Relaxed surfaces of GeCo3Ni4 (R-3m)

Miller indices refer to the conventional cell with roughly a = 5.0 Å, c = 12.2 Å. A slab's termination, or an adsorbate's site, needn't be the most stable one. Unless it was free, the lattice is the bulk crystal's, which may come from another functional.

A (0001) slab (9 Co, 3 Ge and 12 Ni atoms, net moment 22.6 μB), relaxed in r2SCAN with the first 8 atoms held:
24
Lattice="4.9574 0 0 -2.4787 4.2933 0 0 0 24.2559" pbc="T T F"
Ni 1.239 0.716 11.104
Ni 3.718 0.716 11.104
Ni 0 2.862 11.104
Ni 2.479 2.862 11.104
Ge 0 0 13.152
Co 2.479 0 13.152
Co -1.239 2.147 13.152
Co 1.239 2.147 13.152
Ni 0 0 7.049
Ni -1.233 2.15 7.048
Ni 1.233 2.15 7.048
Ni 0 4.286 7.048
Co 0 1.431 9.045
Co -1.24 3.578 9.045
Co 1.24 3.578 9.045
Ge 2.479 1.431 9.088
Ni 0 1.438 15.205
Ni 2.479 1.431 15.202
Ni -1.233 3.574 15.205
Ni 1.233 3.574 15.205
Co 1.24 0.716 17.202
Co 3.717 0.716 17.202
Co 2.479 2.861 17.202
Ge 0 2.862 17.384

A (10-11) slab (9 Co, 3 Ge and 12 Ni atoms, net moment 22.1 μB), relaxed in r2SCAN with the first 8 atoms held:
24
Lattice="4.9574 0 0 -2.4787 4.3372 0 0 0 24.1521" pbc="T T F"
Ni 0 0.044 11.063
Ni 2.479 0.044 11.063
Co -1.239 2.212 11.063
Co 1.239 2.212 11.063
Co 0 1.504 13.089
Ge 2.479 1.504 13.089
Ni -1.239 3.673 13.089
Ni 1.239 3.673 13.089
Ni 0 1.514 7.022
Co -1.262 3.694 7.039
Co 1.262 3.694 7.039
Ni 2.479 1.496 7.056
Ni 1.239 0.75 9.032
Ni 3.718 0.75 9.032
Ge 0 2.916 9.029
Co 2.479 2.913 9.034
Co 1.212 0.795 15.132
Co 3.746 0.795 15.132
Ni 0 2.974 15.094
Ni 2.479 2.962 15.112
Co 2.479 0.098 17.029
Ni -1.236 2.259 17.098
Ni 1.236 2.259 17.098
Ge 0 0.081 17.276

A (10-17) slab (21 Co, 7 Ge and 28 Ni atoms, net moment 53.5 μB), relaxed in r2SCAN with the first 24 atoms held:
56
Lattice="4.9574 0 0 -2.4787 10.822 0 0 0 26.2022" pbc="T T F"
Ni 0 1.223 11.071
Ni 2.479 1.223 11.071
Co -1.239 6.634 11.071
Co 1.239 6.634 11.071
Ge 0 4.647 11.883
Co 2.479 4.647 11.883
Ni -1.239 10.058 11.883
Ni 1.239 10.058 11.883
Co 1.239 2.66 12.695
Co 3.718 2.66 12.695
Ni 0 8.071 12.695
Ni 2.479 8.071 12.695
Co 0 0.673 13.507
Ge 2.479 0.673 13.507
Ni -1.239 6.084 13.507
Ni 1.239 6.084 13.507
Ni 0 4.097 14.319
Ni 2.479 4.097 14.319
Co -1.239 9.508 14.319
Co 1.239 9.508 14.319
Ni 1.239 2.11 15.131
Ni 3.718 2.11 15.131
Co 0 7.521 15.131
Ge 2.479 7.521 15.131
Ni 1.242 0.289 7.19
Ni 3.716 0.289 7.19
Ni 0 9.142 7.899
Ni 2.479 9.179 7.892
Ge 2.479 1.914 8.586
Co 0 1.719 8.705
Ni -1.236 7.191 8.682
Ni 1.236 7.191 8.682
Ni 0 5.235 9.451
Ni 2.479 5.233 9.464
Co -1.217 10.621 9.466
Co 1.217 10.621 9.466
Ni 1.24 3.246 10.207
Ni 3.717 3.246 10.207
Co 0 8.594 10.261
Ge 2.479 8.637 10.298
Ni 0 0.131 15.937
Ni 2.479 0.133 15.958
Co -1.236 5.508 15.989
Co 1.236 5.508 15.989
Co 2.479 3.545 16.748
Ni -1.226 8.982 16.731
Ni 1.226 8.982 16.731
Ge 0 3.59 16.865
Co 1.233 1.577 17.531
Co 3.725 1.577 17.531
Ni 0 6.994 17.529
Ni 2.479 6.964 17.532
Co 2.479 10.419 18.318
Ge 0 10.532 18.52
Co -1.24 8.432 19.012
Co 1.24 8.432 19.012

A (21-31) slab (21 Co, 7 Ge and 28 Ni atoms, net moment 52.8 μB), relaxed in r2SCAN with the first 20 atoms held:
56
Lattice="4.9956 0 0 -2.3838 10.8433 0 0 0 25.2811" pbc="T T F"
Ni 1.268 0.296 11.032
Co 3.766 0.296 11.032
Ge 0.076 5.718 11.032
Ni 2.574 5.718 11.032
Co 1.306 3.722 11.836
Ni 3.804 3.722 11.836
Ni 0.114 9.143 11.836
Co 2.612 9.143 11.836
Ni 0.038 1.726 12.641
Ge 2.536 1.726 12.641
Co -1.154 7.147 12.641
Ni 1.344 7.147 12.641
Co 0.076 5.151 13.445
Ni 2.574 5.151 13.445
Ni -1.116 10.573 13.445
Co 1.382 10.573 13.445
Co 1.306 3.155 14.249
Ni 3.804 3.155 14.249
Ni 0.114 8.577 14.249
Ge 2.612 8.577 14.249
Co 1.216 4.939 7.135
Ni 3.728 4.822 7.167
Ge 2.526 2.784 7.618
Ni 0.047 2.888 7.832
Co -1.088 8.116 7.909
Ni 1.376 8.203 7.934
Ni 1.259 0.94 8.637
Co 0.064 6.265 8.609
Ni 2.557 6.278 8.635
Co 3.732 0.972 8.715
Ge 2.608 9.811 9.24
Co 1.327 4.242 9.396
Ni 3.801 4.268 9.444
Ni 0.099 9.739 9.356
Co 2.505 2.326 10.217
Ni 1.32 7.729 10.247
Co -1.201 7.78 10.234
Ni 0.03 2.297 10.25
Co 2.52 1.159 15.029
Ni 0.026 1.155 15.055
Co -1.152 6.592 15.061
Ni 1.343 6.599 15.063
Ge 0.056 4.556 15.823
Ni 2.559 4.559 15.834
Ni -1.122 9.988 15.902
Co 1.375 9.976 15.882
Ni 0.072 7.994 16.63
Co 1.272 2.546 16.725
Ni 3.767 2.527 16.714
Co 2.55 8.011 16.716
Ni 0.017 0.563 17.403
Co -1.232 6.015 17.384
Ni 1.277 6.017 17.43
Ge 2.519 0.549 17.455
Co 0.03 4.027 18.146
Ni 2.526 4.069 18.119
